Relaxed surfaces of Ag2PtF (R3m)

Miller indices refer to the conventional cell with roughly a = 2.9 Å, c = 24.4 Å. A slab's termination, or an adsorbate's site, needn't be the most stable one. Unless it was free, the lattice is the bulk crystal's, which may come from another functional.

A (0001) slab (8 Ag, 4 F and 4 Pt atoms), relaxed in r2SCAN with the first 9 atoms held:
16
Lattice="2.8593 0 0 0 4.9525 0 0 0 30.8764" pbc="T T F"
F 0 4.786 6.247
Ag 1.43 0.845 7.714
Ag 0 3.225 7.759
Pt 0 1.651 10.056
Pt 1.43 4.127 10.056
Ag 1.43 0.825 12.374
Ag 0 3.302 12.374
F 0 1.651 14.188
F 1.43 4.127 14.188
Ag 1.43 2.478 15.988
Ag 0 4.95 15.974
Pt 1.43 0.823 18.276
Pt 0 3.307 18.309
Ag 1.43 2.501 20.604
Ag 0 4.904 20.641
F 1.43 0.969 22.133

A (0001) slab (8 Ag, 4 F and 4 Pt atoms), relaxed in r2SCAN with the first 9 atoms held:
16
Lattice="2.8593 0 0 0 4.9525 0 0 0 30.8764" pbc="T T F"
F 1.43 0.97 6.241
Ag 0 4.902 7.727
Ag 1.43 2.508 7.772
Pt 1.43 0.825 10.082
Pt 0 3.302 10.082
Ag 0 0 12.394
Ag 1.43 2.476 12.394
F 0 1.651 14.188
F 1.43 4.127 14.188
Ag 1.43 0.833 16.007
Ag 0 3.296 15.996
Pt 0 1.64 18.35
Pt 1.43 4.145 18.29
Ag 0 3.237 20.596
Ag 1.43 0.85 20.683
F 0 4.767 22.133

A (0001) slab with H2O added as an adsorbate (32 Ag, 16 F, 2 H, 1 O and 16 Pt atoms), relaxed in r2SCAN with the first 36 atoms held:
67
Lattice="5.7187 4.9525 0 -5.7187 4.9525 0 0 0 30.8764" pbc="T T F"
F -2.859 4.786 6.247
F 0 4.786 6.247
F 2.859 4.786 6.247
F 0 9.739 6.247
Ag -4.289 5.798 7.714
Ag -1.43 5.798 7.714
Ag 1.43 5.798 7.714
Ag 4.289 5.798 7.714
Ag -2.859 3.225 7.759
Ag 0 3.225 7.759
Ag 2.859 3.225 7.759
Ag 0 8.178 7.759
Pt 0 1.651 10.056
Pt -4.289 4.127 10.056
Pt -1.43 4.127 10.056
Pt 1.43 4.127 10.056
Pt 4.289 4.127 10.056
Pt -2.859 6.603 10.056
Pt 0 6.603 10.056
Pt 2.859 6.603 10.056
Ag -2.859 3.302 12.374
Ag 0 3.302 12.374
Ag 2.859 3.302 12.374
Ag -4.289 5.778 12.374
Ag -1.43 5.778 12.374
Ag 1.43 5.778 12.374
Ag 4.289 5.778 12.374
Ag 0 8.254 12.374
F 0 1.651 14.188
F -4.289 4.127 14.188
F -1.43 4.127 14.188
F 1.43 4.127 14.188
F 4.289 4.127 14.188
F -2.859 6.603 14.188
F 0 6.603 14.188
F 2.859 6.603 14.188
Ag -1.432 2.466 15.994
Ag 1.42 2.468 15.98
Ag -2.869 4.945 15.978
Ag -0.005 4.942 15.978
Ag 2.852 4.942 15.978
Ag -1.441 7.416 15.993
Ag 1.426 7.419 15.972
Ag -0.005 9.898 15.977
Pt -2.882 3.292 18.295
Pt 0.016 3.297 18.303
Pt 2.817 3.299 18.295
Pt -1.434 5.745 18.287
Pt 4.279 5.747 18.283
Pt -4.301 5.771 18.296
Pt 1.42 5.775 18.292
Pt 0.011 8.24 18.279
Ag -1.488 7.468 20.538
Ag -1.426 2.511 20.57
Ag -2.804 4.942 20.611
Ag -0.032 4.944 20.632
Ag 2.849 4.951 20.628
Ag 1.436 7.413 20.6
Ag -0.04 9.862 20.606
Ag 1.407 2.354 20.66
F 1.408 3.996 22.128
F 4.248 5.966 22.149
F -4.217 5.174 22.266
F -1.037 6.253 22.275
O 1.23 7.525 22.79
H 0.357 7.119 22.97
H 1.198 8.48 22.994

A (0001) slab with H2O added as an adsorbate (32 Ag, 16 F, 2 H, 1 O and 16 Pt atoms), relaxed in r2SCAN with the first 36 atoms held:
67
Lattice="5.7187 4.9525 0 -5.7187 4.9525 0 0 0 30.8764" pbc="T T F"
F -4.289 5.922 6.241
F -1.43 5.922 6.241
F 1.43 5.922 6.241
F 4.289 5.922 6.241
Ag -2.859 4.902 7.727
Ag 0 4.902 7.727
Ag 2.859 4.902 7.727
Ag 0 9.854 7.727
Ag -1.43 2.508 7.772
Ag 1.43 2.508 7.772
Ag -1.43 7.46 7.772
Ag 1.43 7.46 7.772
Pt -2.859 3.302 10.082
Pt 0 3.302 10.082
Pt 2.859 3.302 10.082
Pt -4.289 5.778 10.082
Pt -1.43 5.778 10.082
Pt 1.43 5.778 10.082
Pt 4.289 5.778 10.082
Pt 0 8.254 10.082
Ag 0 0 12.394
Ag -1.43 2.476 12.394
Ag 1.43 2.476 12.394
Ag -2.859 4.953 12.394
Ag 0 4.953 12.394
Ag 2.859 4.953 12.394
Ag -1.43 7.429 12.394
Ag 1.43 7.429 12.394
F 0 1.651 14.188
F -4.289 4.127 14.188
F -1.43 4.127 14.188
F 1.43 4.127 14.188
F 4.289 4.127 14.188
F -2.859 6.603 14.188
F 0 6.603 14.188
F 2.859 6.603 14.188
Ag -2.862 3.315 16.003
Ag 0 3.312 15.998
Ag 2.862 3.315 16.003
Ag -4.289 5.797 16.003
Ag -1.431 5.798 16.005
Ag 1.431 5.798 16.005
Ag 4.289 5.797 16.003
Ag 0 8.268 15.991
Pt 0 1.665 18.337
Pt -4.302 4.164 18.305
Pt -1.431 4.153 18.298
Pt 1.431 4.153 18.298
Pt 4.302 4.164 18.305
Pt -2.865 6.607 18.336
Pt 0 6.644 18.317
Pt 2.865 6.607 18.336
Ag -2.877 3.255 20.59
Ag 0 3.273 20.606
Ag 2.877 3.255 20.59
Ag -1.407 5.793 20.614
Ag 1.407 5.793 20.614
Ag -4.225 5.802 20.683
Ag 4.225 5.802 20.683
Ag 0 8.278 20.665
F 0 0.148 22.157
F -2.527 4.633 22.241
F 2.527 4.633 22.241
F 0 6.604 22.229
O 0 3.672 22.79
H -0.786 4.211 22.989
H 0.786 4.211 22.989

A (0001) slab (32 Ag, 16 F and 16 Pt atoms), relaxed in r2SCAN with the first 36 atoms held:
64
Lattice="5.7187 4.9525 0 -5.7187 4.9525 0 0 0 30.8764" pbc="T T F"
F -2.859 4.786 6.247
F 0 4.786 6.247
F 2.859 4.786 6.247
F 0 9.739 6.247
Ag -4.289 5.798 7.714
Ag -1.43 5.798 7.714
Ag 1.43 5.798 7.714
Ag 4.289 5.798 7.714
Ag -2.859 3.225 7.759
Ag 0 3.225 7.759
Ag 2.859 3.225 7.759
Ag 0 8.178 7.759
Pt 0 1.651 10.056
Pt -4.289 4.127 10.056
Pt -1.43 4.127 10.056
Pt 1.43 4.127 10.056
Pt 4.289 4.127 10.056
Pt -2.859 6.603 10.056
Pt 0 6.603 10.056
Pt 2.859 6.603 10.056
Ag -2.859 3.302 12.374
Ag 0 3.302 12.374
Ag 2.859 3.302 12.374
Ag -4.289 5.778 12.374
Ag -1.43 5.778 12.374
Ag 1.43 5.778 12.374
Ag 4.289 5.778 12.374
Ag 0 8.254 12.374
F 0 1.651 14.188
F -4.289 4.127 14.188
F -1.43 4.127 14.188
F 1.43 4.127 14.188
F 4.289 4.127 14.188
F -2.859 6.603 14.188
F 0 6.603 14.188
F 2.859 6.603 14.188
Ag -1.431 2.469 15.99
Ag 1.424 2.476 15.98
Ag -2.861 4.951 15.985
Ag 0.001 4.954 15.976
Ag 2.854 4.952 15.986
Ag 5.714 4.951 15.975
Ag -1.436 7.425 15.991
Ag 1.426 7.426 15.975
Pt -2.881 3.291 18.287
Pt 0.002 3.314 18.291
Pt 2.83 3.31 18.295
Pt -4.314 5.768 18.29
Pt -1.408 5.776 18.294
Pt 1.423 5.78 18.302
Pt 4.289 5.754 18.299
Pt 0.022 8.255 18.281
Ag 1.402 2.361 20.582
Ag -1.439 2.525 20.569
Ag -0.01 4.913 20.643
Ag -2.772 4.992 20.553
Ag 2.858 4.973 20.645
Ag -1.512 7.491 20.555
Ag 1.455 7.402 20.654
Ag -0.021 9.869 20.653
F 1.47 3.888 22.119
F -4.067 4.243 22.107
F -0.224 6.659 22.091
F 4.308 5.985 22.16

A (0001) slab (32 Ag, 16 F and 16 Pt atoms), relaxed in r2SCAN with the first 36 atoms held:
64
Lattice="5.7187 4.9525 0 -5.7187 4.9525 0 0 0 30.8764" pbc="T T F"
F -4.289 5.922 6.241
F -1.43 5.922 6.241
F 1.43 5.922 6.241
F 4.289 5.922 6.241
Ag -2.859 4.902 7.727
Ag 0 4.902 7.727
Ag 2.859 4.902 7.727
Ag 0 9.854 7.727
Ag -1.43 2.508 7.772
Ag 1.43 2.508 7.772
Ag -1.43 7.46 7.772
Ag 1.43 7.46 7.772
Pt -2.859 3.302 10.082
Pt 0 3.302 10.082
Pt 2.859 3.302 10.082
Pt -4.289 5.778 10.082
Pt -1.43 5.778 10.082
Pt 1.43 5.778 10.082
Pt 4.289 5.778 10.082
Pt 0 8.254 10.082
Ag 0 0 12.394
Ag -1.43 2.476 12.394
Ag 1.43 2.476 12.394
Ag -2.859 4.953 12.394
Ag 0 4.953 12.394
Ag 2.859 4.953 12.394
Ag -1.43 7.429 12.394
Ag 1.43 7.429 12.394
F 0 1.651 14.188
F -4.289 4.127 14.188
F -1.43 4.127 14.188
F 1.43 4.127 14.188
F 4.289 4.127 14.188
F -2.859 6.603 14.188
F 0 6.603 14.188
F 2.859 6.603 14.188
Ag -2.855 3.309 16.003
Ag 0 3.31 16
Ag 2.855 3.309 16.003
Ag -4.29 5.79 15.996
Ag -1.431 5.791 16.01
Ag 1.431 5.791 16.01
Ag 4.29 5.79 15.996
Ag 0 8.253 15.993
Pt 0 1.655 18.322
Pt -1.437 4.149 18.304
Pt 1.437 4.149 18.304
Pt -4.301 4.152 18.295
Pt 4.301 4.152 18.295
Pt -2.868 6.593 18.334
Pt 0 6.632 18.331
Pt 2.868 6.593 18.334
Ag -2.876 3.229 20.585
Ag 2.876 3.229 20.585
Ag 0 3.29 20.609
Ag -1.392 5.773 20.637
Ag 1.392 5.773 20.637
Ag -4.241 5.816 20.663
Ag 4.241 5.816 20.663
Ag 0 8.309 20.659
F -2.711 4.705 22.139
F 2.711 4.705 22.139
F 0 0.219 22.171
F 0 6.668 22.195

A (0001) slab with NH3 added as an adsorbate (32 Ag, 16 F, 3 H, 1 N and 16 Pt atoms), relaxed in r2SCAN with the first 36 atoms held:
68
Lattice="5.7187 4.9525 0 -5.7187 4.9525 0 0 0 30.8764" pbc="T T F"
F -2.859 4.786 6.247
F 0 4.786 6.247
F 2.859 4.786 6.247
F 0 9.739 6.247
Ag -4.289 5.798 7.714
Ag -1.43 5.798 7.714
Ag 1.43 5.798 7.714
Ag 4.289 5.798 7.714
Ag -2.859 3.225 7.759
Ag 0 3.225 7.759
Ag 2.859 3.225 7.759
Ag 0 8.178 7.759
Pt 0 1.651 10.056
Pt -4.289 4.127 10.056
Pt -1.43 4.127 10.056
Pt 1.43 4.127 10.056
Pt 4.289 4.127 10.056
Pt -2.859 6.603 10.056
Pt 0 6.603 10.056
Pt 2.859 6.603 10.056
Ag -2.859 3.302 12.374
Ag 0 3.302 12.374
Ag 2.859 3.302 12.374
Ag -4.289 5.778 12.374
Ag -1.43 5.778 12.374
Ag 1.43 5.778 12.374
Ag 4.289 5.778 12.374
Ag 0 8.254 12.374
F 0 1.651 14.188
F -4.289 4.127 14.188
F -1.43 4.127 14.188
F 1.43 4.127 14.188
F 4.289 4.127 14.188
F -2.859 6.603 14.188
F 0 6.603 14.188
F 2.859 6.603 14.188
Ag -1.437 2.466 15.978
Ag 1.42 2.465 15.995
Ag -2.867 4.939 15.977
Ag -0.006 4.939 15.976
Ag 2.857 4.946 15.979
Ag 5.707 4.947 15.979
Ag -1.436 7.421 15.97
Ag 1.426 7.418 15.995
Pt -2.837 3.288 18.299
Pt -0.042 3.287 18.299
Pt 2.87 3.29 18.292
Pt -4.301 5.742 18.281
Pt 1.422 5.742 18.281
Pt -1.44 5.78 18.278
Pt 4.279 5.774 18.307
Pt -0.031 8.243 18.292
Ag 1.45 7.459 20.549
Ag 1.388 2.505 20.55
Ag -5.671 4.927 20.627
Ag -2.879 4.937 20.598
Ag 0.001 4.938 20.598
Ag 2.791 4.926 20.625
Ag -1.44 7.423 20.61
Ag -1.441 2.367 20.694
F -1.438 4.063 22.156
F 4.277 5.291 22.241
F -4.048 6.099 22.228
F 1.169 6.1 22.228
N -1.442 7.311 22.786
H -2.277 6.81 23.083
H -0.608 6.81 23.084
H -1.442 8.254 23.163

A (0001) slab with NH3 added as an adsorbate (32 Ag, 16 F, 3 H, 1 N and 16 Pt atoms), relaxed in r2SCAN with the first 36 atoms held:
68
Lattice="5.7187 4.9525 0 -5.7187 4.9525 0 0 0 30.8764" pbc="T T F"
F -4.289 5.922 6.241
F -1.43 5.922 6.241
F 1.43 5.922 6.241
F 4.289 5.922 6.241
Ag -2.859 4.902 7.727
Ag 0 4.902 7.727
Ag 2.859 4.902 7.727
Ag 0 9.854 7.727
Ag -1.43 2.508 7.772
Ag 1.43 2.508 7.772
Ag -1.43 7.46 7.772
Ag 1.43 7.46 7.772
Pt -2.859 3.302 10.082
Pt 0 3.302 10.082
Pt 2.859 3.302 10.082
Pt -4.289 5.778 10.082
Pt -1.43 5.778 10.082
Pt 1.43 5.778 10.082
Pt 4.289 5.778 10.082
Pt 0 8.254 10.082
Ag 0 0 12.394
Ag -1.43 2.476 12.394
Ag 1.43 2.476 12.394
Ag -2.859 4.953 12.394
Ag 0 4.953 12.394
Ag 2.859 4.953 12.394
Ag -1.43 7.429 12.394
Ag 1.43 7.429 12.394
F 0 1.651 14.188
F -4.289 4.127 14.188
F -1.43 4.127 14.188
F 1.43 4.127 14.188
F 4.289 4.127 14.188
F -2.859 6.603 14.188
F 0 6.603 14.188
F 2.859 6.603 14.188
Ag -2.859 3.308 15.987
Ag 0 3.308 16.008
Ag 2.86 3.305 15.993
Ag -4.292 5.787 16.001
Ag -1.426 5.787 16.001
Ag 1.433 5.792 16.005
Ag 4.286 5.792 16.006
Ag 0.001 8.261 16.008
Pt -0.004 1.635 18.33
Pt -4.269 4.148 18.305
Pt -1.449 4.147 18.305
Pt 1.437 4.146 18.303
Pt 4.283 4.146 18.303
Pt -2.859 6.62 18.322
Pt 0.005 6.588 18.33
Pt 2.86 6.649 18.332
Ag -0.02 3.243 20.575
Ag 2.86 3.28 20.616
Ag -4.341 5.795 20.648
Ag -1.377 5.795 20.647
Ag 1.454 5.784 20.634
Ag 4.265 5.785 20.634
Ag 0.02 8.196 20.575
Ag -2.859 3.355 20.719
F 0.207 4.663 22.214
F -2.858 5.289 22.229
F 2.86 6.618 22.249
F -0.207 9.615 22.215
N 2.86 3.425 22.805
H 2.027 3.933 23.098
H 3.692 3.934 23.099
H 2.86 2.494 23.212

A (0001) slab (32 Ag, 16 F and 16 Pt atoms), relaxed in r2SCAN with the first 36 atoms held:
64
Lattice="5.7187 4.9525 0 -5.7187 4.9525 0 0 0 30.8764" pbc="T T F"
F -2.859 4.786 6.247
F 0 4.786 6.247
F 2.859 4.786 6.247
F 0 9.739 6.247
Ag -4.289 5.798 7.714
Ag -1.43 5.798 7.714
Ag 1.43 5.798 7.714
Ag 4.289 5.798 7.714
Ag -2.859 3.225 7.759
Ag 0 3.225 7.759
Ag 2.859 3.225 7.759
Ag 0 8.178 7.759
Pt 0 1.651 10.056
Pt -4.289 4.127 10.056
Pt -1.43 4.127 10.056
Pt 1.43 4.127 10.056
Pt 4.289 4.127 10.056
Pt -2.859 6.603 10.056
Pt 0 6.603 10.056
Pt 2.859 6.603 10.056
Ag -2.859 3.302 12.374
Ag 0 3.302 12.374
Ag 2.859 3.302 12.374
Ag -4.289 5.778 12.374
Ag -1.43 5.778 12.374
Ag 1.43 5.778 12.374
Ag 4.289 5.778 12.374
Ag 0 8.254 12.374
F 0 1.651 14.188
F -4.289 4.127 14.188
F -1.43 4.127 14.188
F 1.43 4.127 14.188
F 4.289 4.127 14.188
F -2.859 6.603 14.188
F 0 6.603 14.188
F 2.859 6.603 14.188
Ag -0.001 0.012 15.978
Ag -1.43 2.484 15.982
Ag 1.429 2.482 15.989
Ag -2.858 4.965 15.978
Ag -0.002 4.965 15.978
Ag 2.861 4.965 15.978
Ag -1.43 7.436 15.981
Ag 1.43 7.434 15.989
Pt -2.844 3.331 18.284
Pt -0.015 3.331 18.284
Pt 2.874 3.33 18.283
Pt -4.289 5.782 18.292
Pt -1.43 5.782 18.308
Pt 1.43 5.782 18.292
Pt 4.289 5.782 18.305
Pt -0.015 8.282 18.283
Ag -1.43 2.398 20.585
Ag 1.43 2.544 20.557
Ag -5.699 4.96 20.64
Ag -2.88 4.962 20.644
Ag 0.02 4.962 20.644
Ag 2.839 4.96 20.64
Ag -1.43 7.351 20.585
Ag 1.429 7.497 20.557
F -1.43 3.952 22.112
F 4.289 3.954 22.11
F -4.293 6.01 22.158
F 1.433 6.011 22.158
